Relaxed structures: Si0.8125Ge0.1875/Ge on Si0.25Ge0.75(001)

Each layer is strained to the substrate's lattice, and an alloy is one quasirandom cell.

A superlattice of the two layers (Ge57Si39), relaxed in r2SCAN:
96
Lattice="7.9139 0 0 0 7.9139 0 0 0 33.1955" pbc="T T T"
Si 3.976 3.962 0.675
Si 7.894 3.962 0.676
Si 0.03 7.911 0.676
Si 3.927 7.91 0.675
Si 1.981 -0.001 2.031
Ge 1.98 3.957 2.031
Si 5.933 3.981 2.005
Ge 5.934 7.889 2.004
Si 1.98 1.954 3.388
Ge 5.935 2.005 3.386
Si 5.935 5.912 3.375
Si 1.98 5.959 3.385
Si 0.025 1.978 4.728
Si 3.932 1.978 4.738
Si 3.962 5.935 4.708
Si 7.91 5.935 4.699
Si 0.004 3.964 6.034
Si 7.91 7.906 6.034
Si 3.954 3.964 6.05
Si 3.961 7.906 6.051
Si 5.945 -0.001 7.374
Si 1.97 3.987 7.358
Si 5.945 3.957 7.374
Si 1.97 7.885 7.358
Ge 1.952 1.983 8.701
Si 5.962 1.975 8.702
Si 1.952 5.932 8.7
Si 5.961 5.939 8.7
Ge 3.985 1.979 10.082
Si 7.888 1.979 10.078
Si 0.002 5.936 10.05
Ge 3.953 5.936 10.052
Si 3.981 3.967 11.433
Si 7.888 3.965 11.389
Si 0.023 7.907 11.389
Si 3.934 7.906 11.433
Ge 1.969 3.957 12.762
Si 5.943 3.989 12.75
Si 1.97 7.913 12.762
Ge 5.944 7.882 12.75
Si 1.972 1.954 14.118
Ge 5.941 2.005 14.12
Si 5.941 5.911 14.128
Si 1.972 5.959 14.117
Si 0.003 5.935 15.444
Si 3.954 5.935 15.433
Si 0.026 1.978 15.463
Si 3.931 1.978 15.453
Ge 0.011 3.96 16.82
Ge 3.946 3.96 16.814
Ge 0 7.91 16.82
Ge 3.957 7.91 16.813
Ge 5.934 0 18.246
Ge 5.934 3.956 18.238
Ge 1.98 7.908 18.249
Ge 1.98 3.962 18.257
Ge 1.979 1.977 19.671
Ge 5.935 1.979 19.669
Ge 1.979 5.937 19.679
Ge 5.935 5.934 19.669
Ge 0 1.978 21.095
Ge 3.957 1.978 21.096
Ge 3.959 5.935 21.098
Ge 7.912 5.935 21.097
Ge 3.958 0 22.522
Ge 7.913 0 22.521
Ge -0.001 3.956 22.521
Ge 3.958 3.956 22.522
Ge 1.978 0 23.946
Ge 5.936 0 23.947
Ge 1.978 3.957 23.946
Ge 5.936 3.956 23.947
Ge 1.978 1.979 25.372
Ge 5.936 1.978 25.372
Ge 1.978 5.935 25.372
Ge 5.936 5.936 25.372
Ge 0 1.978 26.797
Ge 3.957 1.978 26.797
Ge 0 5.935 26.797
Ge 3.957 5.935 26.797
Ge 0.001 0.001 28.223
Ge 3.956 0.001 28.223
Ge 3.959 3.956 28.223
Ge 7.912 3.956 28.223
Ge 5.935 0.001 29.646
Ge 1.978 3.955 29.643
Ge 1.978 0.002 29.651
Ge 5.935 3.957 29.654
Ge 1.98 1.984 31.076
Ge 5.934 1.973 31.077
Ge 1.979 5.93 31.066
Ge 5.935 5.941 31.075
Ge 0 1.979 32.507
Ge 3.957 1.979 32.507
Ge 0.006 5.936 32.5
Ge 3.951 5.936 32.5
